Relaxed structures: Ag2TeCl6

Sheets with different numbers of (0001) layers were taken from layered Ag2TeCl6, stacked as in the bulk. Indices refer to the conventional cell of the ordered crystal (R-3). Each sheet stands free in vacuum, and its atoms and in-plane lattice relaxed.

Ag2TeCl6 (R-3), relaxed in rev-vdW-DF2 (Quantum ESPRESSO):
{"group": "R-3", "cell": {"a": 6.808, "c": 17.094}, "sites": [["Ag", "6c", 0, 0, 0.3035], ["Cl", "18f", 0.0049, 0.3662, 0.7517], ["Te", "3a", 0, 0, 0]]}

A sheet of Ag2TeCl6 (R-3), 1 layer, relaxed in rev-vdW-DF2 (Quantum ESPRESSO):
9
Lattice="6.8173 0 0 -3.4087 5.904 0 0 0 15.901" pbc="T T F"
Cl -0.993 1.89 6.481
Cl 2.268 4.099 6.481
Cl -1.275 5.818 6.481
Ag 3.409 1.968 7.713
Te 0 0 7.95
Ag 0 3.936 8.188
Cl 4.684 0.086 9.42
Cl 1.141 1.805 9.42
Cl 4.401 4.014 9.42

A sheet of Ag2TeCl6 (R-3), 1 layer, relaxed in r2SCAN+D3(BJ) (VASP) (doubtful):
9
Lattice="6.7708 0 0 -3.3854 5.8637 0 0 0 15.901" pbc="T T F"
Cl -1.041 1.825 6.481
Cl 2.325 4.05 6.481
Cl -1.284 5.852 6.481
Ag 3.385 1.955 7.928
Te 0 0 7.95
Ag 0 3.909 7.973
Cl 4.67 0.011 9.42
Cl 1.06 1.814 9.42
Cl 4.426 4.038 9.42

A sheet of Ag2TeCl6 (R-3), 2 layers, relaxed in rev-vdW-DF2 (Quantum ESPRESSO):
18
Lattice="6.7805 0 0 -3.3903 5.8721 0 0 0 21.5737" pbc="T T F"
Cl -0.955 1.881 6.356
Cl 2.239 4.105 6.356
Cl -1.284 5.759 6.356
Ag 3.39 1.957 7.503
Te 0 0 7.727
Cl 4.672 0.215 9.359
Cl 1.241 1.718 9.359
Cl 4.258 3.938 9.359
Ag 0 3.915 9.635
Ag 0 0 11.938
Cl -1.241 2.196 12.215
Cl 2.109 3.7 12.215
Cl -0.868 5.848 12.215
Te 0 3.915 13.846
Ag 3.39 1.957 14.07
Cl 0.955 2.034 15.218
Cl -2.106 4.028 15.218
Cl 1.151 5.682 15.218
